Relaxed point defects in SnGe9 (I-4)

Each is one defect in a periodic cell, named by the atoms that it adds and removes. Nearby atoms may have rearranged, and its site needn't be the most stable one. Unless it was free, the lattice is the bulk crystal's, which may come from another functional.

One interstitial Ge atom (Ge46Sn5, charge -1, atomic moments summing to 0.5 μB), loosely relaxed in r2SCAN:
51
Lattice="0 9.1105 -5.7667 9.1105 0 -5.7667 -4.5552 -4.5552 -8.6501" pbc="T T T"
Ge 3.594 1.812 -17.291
Ge 5.465 2.656 -15.937
Ge -0.066 4.54 -15.909
Ge 1.866 0.965 -15.763
Ge 2.795 -0.87 -14.456
Ge 0.871 2.77 -14.418
Sn 4.493 4.556 -14.425
Ge 0.987 -1.872 -13.164
Ge -0.972 1.856 -13.052
Ge 4.544 0.008 -12.974
Ge 2.626 3.551 -12.886
Ge -2.698 5.466 -12.895
Ge 6.42 5.479 -12.903
Ge 1.712 -3.635 -11.587
Ge 5.369 -1.85 -11.557
Ge -1.826 3.6 -11.551
Ge 1.737 5.422 -11.578
Ge 5.462 7.298 -11.552
Sn -0.024 -0.054 -11.535
Ge 3.619 1.766 -11.522
Ge 7.291 3.646 -11.523
Ge 3.593 6.366 -10.26
Ge 3.519 -2.691 -10.221
Ge 5.497 2.611 -10.174
Ge -0.039 4.518 -10.111
Ge 1.873 0.93 -10.004
Ge 7.186 8.162 -10.005
Ge -1.937 -0.879 -9.915
Ge -0.983 -2.794 -8.677
Ge 2.747 -0.943 -8.683
Ge 6.355 0.838 -8.716
Ge 0.899 2.753 -8.663
Sn 4.553 4.523 -8.667
Ge -0.967 6.305 -8.691
Ge -2.784 0.983 -8.596
Ge 2.738 7.976 -8.643
Ge 0.924 -1.975 -7.376
Ge 4.569 -0.052 -7.26
Ge -0.954 1.941 -7.283
Ge 8.12 1.868 -7.279
Ge 0.921 7.02 -7.249
Ge 2.655 3.562 -7.143
Sn -0.009 -0.056 -5.906
Ge 3.66 1.75 -5.869
Sn -0.006 9.031 -5.809
Ge 1.774 5.343 -5.708
Ge -1.944 -1.027 -4.357
Ge -0.066 4.566 -4.29
Ge 2.914 1.547 -3.564
Ge 0.684 0.188 -3.438
Ge 0.869 2.863 -2.813

One interstitial Ge atom (Ge91Sn10, charge +2), relaxed in r2SCAN:
101
Lattice="-9.1105 -9.1105 -5.7667 -13.6657 4.5552 -2.8834 9.1105 0 -11.5335" pbc="T T T"
Ge -11.753 -3.633 -18.683
Ge -5.464 -7.315 -17.293
Ge -10.892 -5.478 -17.314
Ge -7.308 -3.659 -17.319
Ge -3.595 -6.462 -15.959
Ge -5.5 -2.687 -15.976
Ge -9.093 -4.58 -15.883
Ge -11.098 -1.004 -15.859
Ge -7.121 0.999 -15.854
Ge 0.824 -6.395 -14.506
Ge -2.776 -8.197 -14.422
Ge -8.2 -6.342 -14.401
Sn -13.661 -4.565 -14.425
Sn -4.543 -4.564 -14.416
Ge -10.033 -2.821 -14.42
Ge -0.91 -2.771 -14.417
Ge -6.28 -0.937 -14.427
Ge -9.093 -0.012 -14.434
Ge -2.75 0.904 -14.432
Ge -0.98 -7.228 -13.059
Ge 0.954 -1.881 -13.094
Ge -0.95 1.895 -13.077
Ge -8.107 -1.992 -12.986
Ge -4.527 0.009 -12.962
Ge -15.556 -5.515 -12.88
Ge -6.437 -5.544 -12.893
Ge -11.782 -3.611 -12.872
Ge -2.65 -3.602 -12.89
Ge -6.429 3.605 -12.869
Ge -5.453 -7.328 -11.512
Ge -10.891 -5.478 -11.54
Ge -1.792 -5.467 -11.547
Ge -7.266 -3.736 -11.452
Ge -16.424 -3.646 -11.546
Ge 1.742 -3.626 -11.545
Ge -12.763 -1.794 -11.537
Ge -3.631 -1.796 -11.531
Ge 5.492 -1.729 -11.531
Sn 0.002 0.002 -11.534
Ge -5.449 1.791 -11.525
Sn -9.1 -0.004 -11.419
Ge -12.708 -6.46 -10.192
Ge -3.591 -6.459 -10.182
Ge -14.623 -2.671 -10.196
Ge -5.483 -2.655 -10.162
Ge -3.585 2.649 -10.186
Ge -18.21 -4.562 -10.103
Ge -9.124 -4.586 -10.07
Ge -0.023 -4.571 -10.085
Ge 3.561 -2.579 -10.109
Ge -7.206 -8.161 -9.999
Ge -11.051 -0.99 -9.98
Ge -1.898 -0.96 -10.005
Ge -7.164 0.97 -9.967
Ge 1.891 0.976 -10.011
Sn -13.663 -4.561 -8.661
Ge -19.126 -2.774 -8.665
Ge -15.432 -0.919 -8.675
Ge -11.856 0.916 -8.657
Ge -2.758 0.908 -8.662
Ge -8.19 -6.361 -8.634
Sn -4.536 -4.565 -8.641
Ge -10.021 -2.782 -8.639
Ge -0.913 -2.766 -8.646
Ge -6.329 -0.919 -8.642
Ge 2.726 -0.831 -8.578
Ge -8.186 2.768 -8.631
Ge -10.069 -7.219 -7.304
Ge -17.233 -1.946 -7.345
Ge -8.158 -1.903 -7.31
Ge 0.933 -1.91 -7.284
Ge -10.056 1.894 -7.3
Ge -0.961 1.898 -7.308
Ge -13.64 -0.029 -7.235
Ge -4.544 0.002 -7.212
Ge 4.575 0.002 -7.185
Ge -15.563 -5.523 -7.134
Ge -6.45 -5.515 -7.123
Ge -11.775 -3.609 -7.126
Ge -2.645 -3.605 -7.115
Ge -14.48 1.825 -5.854
Ge -10.905 -5.472 -5.787
Ge -7.323 -3.646 -5.791
Ge -12.739 -1.794 -5.767
Ge -3.626 -1.781 -5.78
Sn -9.104 -0.005 -5.771
Sn 0.007 0.016 -5.768
Ge -5.456 1.785 -5.765
Ge -10.877 3.645 -5.783
Ge -5.53 -2.612 -4.462
Ge -9.128 -4.543 -4.357
Ge -12.675 2.652 -4.423
Ge -1.906 -0.937 -4.25
Ge -11.004 -0.965 -4.24
Ge -7.209 0.961 -4.246
Sn -4.549 -4.558 -3.014
Ge -6.34 -0.897 -2.9
Ge -2.76 0.919 -2.894
Ge -8.196 2.765 -2.888
Ge -4.568 0.022 -1.463
Sn 0.006 -0.01 -0.025
